Relaxed structures from a DFT study of SiCl4 adsorbed on bare cubic TaN(100), distorted

They can include metastable forms and reference structures, such as a clean host or a free molecule. Learned potentials proposed many of the starting structures, and made any amorphous part.

A slab (Cl4N48SiTa48), relaxed in r2SCAN+rVV10 with the first 32 atoms held:
101
Lattice="12.4087 0 0 0 12.4087 0 0 0 26" pbc="T T F"
N 0 0 5
N 3.102 0 5
N 6.204 0 5
N 9.306 0 5
Ta 1.551 1.551 5
Ta 4.653 1.551 5
Ta 7.755 1.551 5
Ta 10.858 1.551 5
N 0 3.102 5
N 3.102 3.102 5
N 6.204 3.102 5
N 9.306 3.102 5
Ta 1.551 4.653 5
Ta 4.653 4.653 5
Ta 7.755 4.653 5
Ta 10.858 4.653 5
N 0 6.204 5
N 3.102 6.204 5
N 6.204 6.204 5
N 9.306 6.204 5
Ta 1.551 7.755 5
Ta 4.653 7.755 5
Ta 7.755 7.755 5
Ta 10.858 7.755 5
N 0 9.306 5
N 3.102 9.306 5
N 6.204 9.306 5
N 9.306 9.306 5
Ta 1.551 10.858 5
Ta 4.653 10.858 5
Ta 7.755 10.858 5
Ta 10.858 10.858 5
Ta 2.898 0.003 7.125
Ta 9.127 0.011 7.113
N 4.606 1.386 7.115
N 10.837 1.373 7.144
N 1.562 1.744 7.126
N 7.749 1.737 7.132
Ta 3.292 3.12 7.139
Ta 9.468 3.115 7.135
N 1.555 4.463 7.113
N 7.76 4.493 7.092
N 10.869 4.823 7.097
N 4.649 4.864 7.103
Ta 2.916 6.201 7.139
Ta 9.142 6.221 7.123
N 4.653 7.554 7.11
N 10.863 7.583 7.097
N 1.556 7.948 7.106
N 7.74 7.93 7.106
Ta 3.292 9.281 7.138
Ta 9.447 9.285 7.128
N 1.573 10.659 7.117
N 7.758 10.687 7.14
N 4.589 11.03 7.108
N 10.82 11.031 7.131
Ta 6.281 -0.001 7.221
Ta 6.067 3.126 7.212
Ta 0.137 6.204 7.228
Ta 6.068 9.294 7.236
Ta 0.121 12.404 7.23
Ta 12.275 3.108 7.274
Ta 6.364 6.212 7.305
Ta 12.263 9.299 7.264
Ta 4.749 1.436 9.229
Ta 7.628 1.411 9.235
Ta 1.455 1.561 9.221
Ta 10.941 1.621 9.234
Ta 4.683 4.637 9.193
Ta 1.45 4.658 9.208
Ta 1.504 7.736 9.196
Ta 4.726 7.823 9.203
Ta 10.949 10.808 9.217
Ta 1.481 10.932 9.207
Ta 4.767 10.909 9.223
Ta 7.628 10.943 9.242
N 9.272 3.06 9.332
Ta 10.902 4.588 9.293
Ta 7.595 4.664 9.297
N 9.368 6.161 9.254
Ta 10.975 7.898 9.298
N 9.287 9.332 9.307
N 3.075 0.007 9.424
N 3.113 3.081 9.37
N 3.06 6.2 9.409
Ta 7.735 7.578 9.368
N 3.134 9.331 9.385
N 9.295 12.399 9.367
N 6.172 3.033 9.511
N 12.391 6.228 9.508
N 12.362 0.015 9.643
N 6.061 6.217 9.599
N 6.26 9.29 9.57
N 0.134 9.364 9.604
N 0.055 3.091 9.707
N 6.176 12.392 9.91
Cl 7.43 4.626 11.817
Cl 10.486 5.001 11.809
Si 8.758 6.623 11.798
Cl 10.749 8.13 11.779
Cl 8.542 6.909 13.839

A slab (Cl4N48SiTa48), relaxed in r2SCAN+rVV10 with the first 32 atoms held:
101
Lattice="12.4087 0 0 0 12.4087 0 0 0 26" pbc="T T F"
N 0 0 5
N 3.102 0 5
N 6.204 0 5
N 9.306 0 5
Ta 1.551 1.551 5
Ta 4.653 1.551 5
Ta 7.755 1.551 5
Ta 10.858 1.551 5
N 0 3.102 5
N 3.102 3.102 5
N 6.204 3.102 5
N 9.306 3.102 5
Ta 1.551 4.653 5
Ta 4.653 4.653 5
Ta 7.755 4.653 5
Ta 10.858 4.653 5
N 0 6.204 5
N 3.102 6.204 5
N 6.204 6.204 5
N 9.306 6.204 5
Ta 1.551 7.755 5
Ta 4.653 7.755 5
Ta 7.755 7.755 5
Ta 10.858 7.755 5
N 0 9.306 5
N 3.102 9.306 5
N 6.204 9.306 5
N 9.306 9.306 5
Ta 1.551 10.858 5
Ta 4.653 10.858 5
Ta 7.755 10.858 5
Ta 10.858 10.858 5
N 4.616 1.358 7.099
N 10.842 1.392 7.145
N 1.593 1.738 7.096
N 7.773 1.716 7.135
Ta 9.444 3.125 7.108
N 1.6 4.464 7.104
N 7.74 4.5 7.131
N 4.605 4.838 7.102
N 10.869 4.83 7.143
Ta 9.171 6.185 7.128
N 4.608 7.574 7.09
N 10.852 7.586 7.146
N 7.762 7.905 7.147
N 1.598 7.953 7.1
Ta 9.452 9.313 7.11
N 1.588 10.679 7.102
N 4.614 11.045 7.107
N 10.86 11.028 7.137
Ta 9.169 12.394 7.109
Ta 0.151 0.005 7.205
Ta 2.893 0.003 7.16
Ta 3.322 3.094 7.154
Ta 6.048 3.115 7.211
Ta 12.324 3.103 7.232
Ta 0.155 6.209 7.194
Ta 2.89 6.209 7.167
Ta 3.32 9.319 7.151
Ta 6.051 9.296 7.206
Ta 12.322 9.305 7.234
N 7.766 10.678 7.155
Ta 6.298 12.4 7.233
Ta 6.267 6.201 7.283
Ta 4.773 1.449 9.218
Ta 7.631 1.424 9.235
Ta 1.432 1.613 9.215
Ta 10.983 1.665 9.239
Ta 10.99 4.543 9.238
Ta 1.429 4.58 9.22
Ta 7.674 7.682 9.24
Ta 1.427 7.821 9.218
Ta 10.981 7.858 9.241
Ta 10.972 10.742 9.232
Ta 1.429 10.797 9.218
Ta 4.78 10.941 9.225
Ta 7.631 10.974 9.25
N 3.135 3.104 9.324
N 9.316 3.098 9.319
Ta 4.779 4.725 9.283
Ta 7.675 4.754 9.32
N 3.049 6.201 9.334
N 9.336 6.224 9.344
Ta 4.755 7.694 9.303
N 3.118 9.313 9.31
N 9.308 9.298 9.345
N 3.065 12.402 9.379
N 9.305 12.406 9.353
N 6.242 3.067 9.478
N 6.261 9.328 9.533
N 12.366 0.001 9.555
N 12.377 6.202 9.553
N 6.189 0 9.931
N 0.033 3.096 9.901
N 0.031 9.311 9.886
N 6.294 6.31 10.221
Cl 4.494 7.788 11.839
Cl 7.839 4.599 11.864
Si 6.066 6.093 11.933
Cl 4.592 4.556 11.971
Cl 6.641 6.709 13.81

A slab (Cl4N48SiTa48), relaxed in r2SCAN+rVV10 with the first 32 atoms held:
101
Lattice="12.4087 0 0 0 12.4087 0 0 0 26" pbc="T T F"
N 0 0 5
N 3.102 0 5
N 6.204 0 5
N 9.306 0 5
Ta 1.551 1.551 5
Ta 4.653 1.551 5
Ta 7.755 1.551 5
Ta 10.858 1.551 5
N 0 3.102 5
N 3.102 3.102 5
N 6.204 3.102 5
N 9.306 3.102 5
Ta 1.551 4.653 5
Ta 4.653 4.653 5
Ta 7.755 4.653 5
Ta 10.858 4.653 5
N 0 6.204 5
N 3.102 6.204 5
N 6.204 6.204 5
N 9.306 6.204 5
Ta 1.551 7.755 5
Ta 4.653 7.755 5
Ta 7.755 7.755 5
Ta 10.858 7.755 5
N 0 9.306 5
N 3.102 9.306 5
N 6.204 9.306 5
N 9.306 9.306 5
Ta 1.551 10.858 5
Ta 4.653 10.858 5
Ta 7.755 10.858 5
Ta 10.858 10.858 5
N 4.525 1.373 7.096
N 10.709 1.378 7.09
N 1.607 1.763 7.119
N 7.777 1.765 7.112
N 1.518 4.444 7.128
N 4.787 4.842 7.091
N 10.982 4.812 7.107
Ta 0.227 6.204 7.13
Ta 6.502 6.204 7.123
N 4.787 7.566 7.091
N 10.982 7.595 7.108
N 1.518 7.964 7.128
N 1.607 10.645 7.119
N 7.777 10.643 7.112
N 4.525 11.035 7.096
N 10.709 11.03 7.09
Ta 0.011 -0.001 7.16
Ta 2.852 -0.001 7.166
Ta 6.236 0 7.177
Ta 9.05 0 7.15
Ta 12.251 3.034 7.159
Ta 3.27 3.147 7.17
Ta 6.031 3.059 7.15
Ta 9.462 3.178 7.179
N 7.736 4.462 7.159
Ta 3.074 6.204 7.178
N 7.736 7.946 7.159
Ta 9.462 9.23 7.178
Ta 3.27 9.261 7.17
Ta 6.031 9.349 7.15
Ta 12.25 9.374 7.158
Ta 9.306 6.204 7.265
Ta 1.429 1.444 9.216
Ta 4.758 1.444 9.205
Ta 7.627 1.446 9.211
Ta 10.983 1.44 9.21
Ta 4.543 4.743 9.202
Ta 1.711 4.762 9.223
Ta 1.711 7.647 9.223
Ta 4.544 7.665 9.201
Ta 1.43 10.964 9.216
Ta 4.757 10.964 9.205
Ta 7.627 10.963 9.211
Ta 10.983 10.968 9.21
N 9.296 3.012 9.338
N 0.034 3.141 9.306
N 6.193 3.14 9.314
N 6.222 6.204 9.323
N 0.034 9.267 9.306
N 6.193 9.269 9.314
N 9.296 9.396 9.337
N 3.073 0 9.448
N 9.268 -0.001 9.417
N 3.091 3.045 9.399
Ta 7.891 4.74 9.37
Ta 10.775 4.736 9.362
N 0.07 6.204 9.358
Ta 7.891 7.668 9.37
Ta 10.775 7.673 9.362
N 3.09 9.363 9.399
N 6.184 0 9.913
N 12.405 0 9.94
N 3.147 6.204 9.935
N 9.328 6.204 10.266
Cl 7.514 4.391 11.782
Cl 11.119 4.374 11.778
Cl 7.514 8.017 11.782
Cl 11.119 8.034 11.778
Si 9.331 6.205 12.117

A slab (Cl4N48SiTa48), relaxed in rev-vdW-DF2 with the first 32 atoms held:
101
Lattice="12.4534 0 0 0 12.4534 0 0 0 26.0936" pbc="T T F"
N 0 0 5.018
N 3.113 0 5.018
N 6.226 0 5.018
N 9.339 0 5.018
Ta 1.557 1.557 5.018
Ta 4.67 1.557 5.018
Ta 7.783 1.557 5.018
Ta 10.897 1.557 5.018
N 0 3.113 5.018
N 3.113 3.113 5.018
N 6.226 3.113 5.018
N 9.339 3.113 5.018
Ta 1.557 4.67 5.018
Ta 4.67 4.67 5.018
Ta 7.783 4.67 5.018
Ta 10.897 4.67 5.018
N 0 6.226 5.018
N 3.113 6.226 5.018
N 6.226 6.226 5.018
N 9.339 6.226 5.018
Ta 1.557 7.783 5.018
Ta 4.67 7.783 5.018
Ta 7.783 7.783 5.018
Ta 10.897 7.783 5.018
N 0 9.339 5.018
N 3.113 9.339 5.018
N 6.226 9.339 5.018
N 9.339 9.339 5.018
Ta 1.557 10.897 5.018
Ta 4.67 10.897 5.018
Ta 7.783 10.897 5.018
Ta 10.897 10.897 5.018
N 1.56 4.49 7.15
N 7.79 4.509 7.111
N 10.903 4.839 7.12
N 4.67 4.86 7.14
N 10.902 7.612 7.113
N 1.555 7.96 7.142
N 7.771 7.958 7.127
Ta 2.948 0.006 7.162
Ta 9.176 0.006 7.164
N 4.66 1.392 7.152
N 10.879 1.386 7.166
N 1.561 1.736 7.163
N 7.784 1.738 7.153
Ta 3.277 3.118 7.173
Ta 6.106 3.137 7.248
Ta 9.502 3.13 7.179
Ta 2.956 6.224 7.18
Ta 9.178 6.239 7.173
N 4.675 7.601 7.154
Ta 3.276 9.328 7.17
Ta 9.485 9.319 7.173
N 1.574 10.719 7.158
N 7.789 10.726 7.164
N 4.639 11.068 7.151
N 10.868 11.066 7.159
Ta 6.335 -0.001 7.257
Ta 12.317 3.121 7.279
Ta 0.12 6.221 7.256
Ta 6.383 6.232 7.296
Ta 6.102 9.33 7.265
Ta 12.31 9.334 7.267
Ta 0.115 12.45 7.255
Ta 4.686 4.648 9.244
Ta 1.546 7.76 9.246
Ta 1.477 1.545 9.269
Ta 4.718 1.511 9.262
Ta 7.696 1.45 9.262
Ta 10.971 1.592 9.271
Ta 7.645 4.649 9.332
Ta 10.933 4.639 9.342
Ta 1.49 4.691 9.258
N 9.392 6.189 9.319
Ta 4.734 7.831 9.259
Ta 11.003 7.904 9.327
Ta 4.75 10.885 9.264
Ta 7.692 10.943 9.271
Ta 10.976 10.893 9.259
Ta 1.494 10.976 9.262
N 3.119 3.094 9.444
N 9.314 3.073 9.386
Ta 7.774 7.655 9.381
N 9.327 9.371 9.37
N 9.334 12.447 9.441
N 3.097 0.004 9.474
N 3.097 6.224 9.473
N 0.002 6.254 9.542
N 3.135 9.358 9.45
N 6.194 3.05 9.564
N 6.125 6.228 9.587
N 6.271 9.322 9.623
N 0.107 9.394 9.588
N 12.423 0.016 9.698
N 0.047 3.107 9.664
N 6.182 12.438 9.743
Cl 7.474 4.658 11.845
Cl 10.565 4.993 11.839
Si 8.793 6.693 11.842
Cl 10.821 8.144 11.812
Cl 8.59 6.95 13.906

A slab (Cl4N48SiTa48), relaxed in vdW-DF2 with the first 32 atoms held:
101
Lattice="12.7711 0 0 0 12.7711 0 0 0 26.7592" pbc="T T F"
N 0 0 5.146
N 3.193 0 5.146
N 6.385 0 5.146
N 9.578 0 5.146
Ta 1.596 1.596 5.146
Ta 4.789 1.596 5.146
Ta 7.981 1.596 5.146
Ta 11.175 1.596 5.146
N 0 3.193 5.146
N 3.193 3.193 5.146
N 6.385 3.193 5.146
N 9.578 3.193 5.146
Ta 1.596 4.789 5.146
Ta 4.789 4.789 5.146
Ta 7.981 4.789 5.146
Ta 11.175 4.789 5.146
N 0 6.385 5.146
N 3.193 6.385 5.146
N 6.385 6.385 5.146
N 9.578 6.385 5.146
Ta 1.596 7.981 5.146
Ta 4.789 7.981 5.146
Ta 7.981 7.981 5.146
Ta 11.175 7.981 5.146
N 0 9.578 5.146
N 3.193 9.578 5.146
N 6.385 9.578 5.146
N 9.578 9.578 5.146
Ta 1.596 11.175 5.146
Ta 4.789 11.175 5.146
Ta 7.981 11.175 5.146
Ta 11.175 11.175 5.146
N 7.82 8.095 7.227
N 4.743 1.444 7.338
N 1.63 1.781 7.339
Ta 3.433 3.22 7.344
Ta 9.769 3.184 7.323
N 1.643 4.533 7.347
N 8.08 4.713 7.321
N 11.159 4.961 7.308
N 4.781 7.752 7.321
N 11.343 7.853 7.329
N 1.633 8.135 7.345
N 1.661 10.984 7.322
N 4.724 11.368 7.336
Ta 2.967 12.752 7.341
Ta 9.401 12.753 7.314
N 11.148 1.37 7.381
N 8.012 1.787 7.392
Ta 6.288 3.236 7.437
N 4.766 4.993 7.362
Ta 0.182 6.333 7.41
Ta 2.974 6.358 7.355
Ta 9.531 6.559 7.397
Ta 9.629 9.403 7.387
Ta 3.407 9.556 7.362
Ta 6.195 9.573 7.436
N 7.986 10.966 7.366
N 11.11 11.238 7.372
Ta 0.138 12.737 7.44
Ta 6.458 0.014 7.47
Ta 12.635 3.193 7.498
Ta 12.72 9.577 7.524
Ta 6.508 6.351 7.56
Ta 1.54 1.517 9.488
Ta 4.954 1.527 9.537
Ta 11.296 1.713 9.525
Ta 1.515 4.782 9.497
Ta 4.922 4.768 9.525
Ta 4.83 8.052 9.492
Ta 4.923 11.336 9.55
Ta 7.828 11.331 9.55
N 3.188 0.004 9.638
N 9.533 0.002 9.597
Ta 7.854 1.462 9.561
N 3.27 3.176 9.584
N 9.606 3.175 9.564
Ta 7.899 4.933 9.593
N 9.675 6.33 9.56
N 3.146 6.373 9.577
Ta 7.913 7.936 9.595
Ta 1.427 8.098 9.556
Ta 11.262 8.085 9.62
N 3.19 9.586 9.645
N 9.547 9.624 9.631
Ta 11.287 11.014 9.568
Ta 1.447 11.056 9.555
Ta 11.326 4.624 9.718
N 0.01 6.395 9.749
N 6.451 3.193 9.838
N 6.378 9.625 9.809
N 12.714 12.735 9.831
N 0.191 3.097 9.906
N 6.236 6.444 9.916
N 6.374 0.018 10.29
N 0.031 9.6 10.288
Si 8.441 7.477 12.141
Cl 11.391 4.439 12.15
Cl 8.092 5.246 12.326
Cl 10.646 7.859 12.369
Cl 7.71 8.163 13.984

A slab (Cl4N48SiTa48), relaxed in rev-vdW-DF2 with the first 32 atoms held:
101
Lattice="12.4534 0 0 0 12.4534 0 0 0 26.0936" pbc="T T F"
N 0 0 5.018
N 3.113 0 5.018
N 6.226 0 5.018
N 9.339 0 5.018
Ta 1.557 1.557 5.018
Ta 4.67 1.557 5.018
Ta 7.783 1.557 5.018
Ta 10.897 1.557 5.018
N 0 3.113 5.018
N 3.113 3.113 5.018
N 6.226 3.113 5.018
N 9.339 3.113 5.018
Ta 1.557 4.67 5.018
Ta 4.67 4.67 5.018
Ta 7.783 4.67 5.018
Ta 10.897 4.67 5.018
N 0 6.226 5.018
N 3.113 6.226 5.018
N 6.226 6.226 5.018
N 9.339 6.226 5.018
Ta 1.557 7.783 5.018
Ta 4.67 7.783 5.018
Ta 7.783 7.783 5.018
Ta 10.897 7.783 5.018
N 0 9.339 5.018
N 3.113 9.339 5.018
N 6.226 9.339 5.018
N 9.339 9.339 5.018
Ta 1.557 10.897 5.018
Ta 4.67 10.897 5.018
Ta 7.783 10.897 5.018
Ta 10.897 10.897 5.018
N 4.627 1.389 7.137
N 10.82 1.402 7.136
N 1.574 1.727 7.149
N 7.783 1.746 7.141
N 4.722 4.848 7.135
N 10.951 4.825 7.14
N 4.722 7.605 7.135
N 10.952 7.628 7.14
N 1.573 10.726 7.149
N 7.782 10.706 7.141
N 4.627 11.064 7.137
N 10.82 11.05 7.136
Ta 0.068 -0.001 7.221
Ta 2.948 -0.001 7.24
Ta 6.318 0 7.231
Ta 9.156 0 7.222
Ta 3.258 3.116 7.19
Ta 6.059 3.11 7.165
Ta 12.297 3.091 7.169
Ta 9.476 3.164 7.205
N 1.54 4.485 7.155
N 7.768 4.503 7.168
Ta 0.15 6.226 7.194
Ta 3.029 6.226 7.236
Ta 6.453 6.226 7.2
N 7.768 7.949 7.168
N 1.54 7.967 7.155
Ta 3.258 9.337 7.19
Ta 6.059 9.342 7.166
Ta 9.476 9.288 7.204
Ta 12.297 9.362 7.168
Ta 9.294 6.226 7.293
Ta 4.733 1.465 9.25
Ta 4.558 4.749 9.249
Ta 4.559 7.704 9.249
Ta 4.733 10.988 9.249
Ta 1.485 1.458 9.273
Ta 7.707 1.465 9.259
Ta 10.998 1.455 9.255
N 0.018 3.133 9.34
N 6.202 3.136 9.346
Ta 1.672 4.766 9.271
Ta 1.672 7.687 9.27
N 0.018 9.32 9.34
N 6.202 9.317 9.347
Ta 1.486 10.995 9.273
Ta 7.707 10.988 9.259
Ta 10.999 10.998 9.255
N 9.334 3.034 9.391
Ta 7.879 4.748 9.407
Ta 10.804 4.751 9.406
N 0.045 6.227 9.44
N 6.208 6.226 9.415
Ta 7.879 7.705 9.407
Ta 10.804 7.702 9.406
N 9.334 9.419 9.391
N 9.32 -0.001 9.536
N 3.106 3.068 9.455
N 3.106 9.385 9.456
N 3.097 0 9.59
N 6.218 0 9.809
N 0.009 0 9.878
N 3.134 6.227 9.886
N 9.334 6.227 10.286
Cl 7.521 4.397 11.827
Cl 11.133 4.386 11.826
Cl 7.521 8.056 11.827
Cl 11.133 8.068 11.826
Si 9.335 6.227 12.157

A slab (Cl4N48SiTa48), relaxed in vdW-DF2 with the first 32 atoms held:
101
Lattice="12.7711 0 0 0 12.7711 0 0 0 26.7592" pbc="T T F"
N 0 0 5.146
N 3.193 0 5.146
N 6.385 0 5.146
N 9.578 0 5.146
Ta 1.596 1.596 5.146
Ta 4.789 1.596 5.146
Ta 7.981 1.596 5.146
Ta 11.175 1.596 5.146
N 0 3.193 5.146
N 3.193 3.193 5.146
N 6.385 3.193 5.146
N 9.578 3.193 5.146
Ta 1.596 4.789 5.146
Ta 4.789 4.789 5.146
Ta 7.981 4.789 5.146
Ta 11.175 4.789 5.146
N 0 6.385 5.146
N 3.193 6.385 5.146
N 6.385 6.385 5.146
N 9.578 6.385 5.146
Ta 1.596 7.981 5.146
Ta 4.789 7.981 5.146
Ta 7.981 7.981 5.146
Ta 11.175 7.981 5.146
N 0 9.578 5.146
N 3.193 9.578 5.146
N 6.385 9.578 5.146
N 9.578 9.578 5.146
Ta 1.596 11.175 5.146
Ta 4.789 11.175 5.146
Ta 7.981 11.175 5.146
Ta 11.175 11.175 5.146
Ta 2.845 -0.001 7.342
Ta 9.23 0 7.333
Ta 12.671 -0.001 7.345
N 4.58 1.421 7.312
N 10.927 1.416 7.302
N 8.042 1.851 7.346
N 11.38 4.939 7.32
N 5.029 4.988 7.309
Ta 0.304 6.385 7.331
Ta 6.768 6.385 7.328
N 5.029 7.782 7.309
N 11.38 7.831 7.32
N 8.041 10.92 7.346
N 4.58 11.349 7.311
N 10.926 11.354 7.302
Ta 6.321 0 7.376
N 1.728 1.865 7.356
Ta 6.223 3.118 7.367
Ta 12.639 3.069 7.375
Ta 3.365 3.291 7.38
Ta 9.728 3.308 7.396
N 1.517 4.544 7.357
N 7.949 4.574 7.398
Ta 3.268 6.385 7.367
N 1.516 8.226 7.357
N 7.949 8.197 7.398
Ta 3.364 9.479 7.381
Ta 9.728 9.461 7.396
Ta 6.222 9.652 7.367
Ta 12.639 9.701 7.375
N 1.728 10.905 7.356
Ta 9.661 6.385 7.471
Ta 1.403 1.47 9.492
Ta 4.883 1.486 9.493
Ta 7.787 1.468 9.494
Ta 11.273 1.487 9.486
Ta 1.825 4.921 9.503
Ta 4.707 4.886 9.487
Ta 1.826 7.85 9.503
Ta 4.707 7.885 9.487
Ta 1.403 11.301 9.492
Ta 4.883 11.285 9.492
Ta 7.787 11.303 9.494
Ta 11.273 11.284 9.486
N 3.121 0 9.648
N 9.486 -0.001 9.639
N 9.58 3.108 9.593
N 0.021 3.216 9.56
N 3.195 3.151 9.638
N 6.368 3.221 9.571
N 0.123 6.386 9.603
N 6.457 6.385 9.572
N 6.369 9.55 9.571
N 0.021 9.554 9.559
N 3.195 9.619 9.639
N 9.58 9.662 9.593
Ta 8.174 4.887 9.662
Ta 11.124 4.875 9.653
Ta 8.174 7.883 9.662
Ta 11.124 7.895 9.653
N 6.316 0 10.227
N 12.711 0 10.224
N 3.289 6.386 10.233
N 9.639 6.386 10.603
Cl 7.733 4.487 12.123
Cl 11.51 4.484 12.127
Cl 7.733 8.284 12.123
Cl 11.51 8.287 12.127
Si 9.64 6.386 12.48
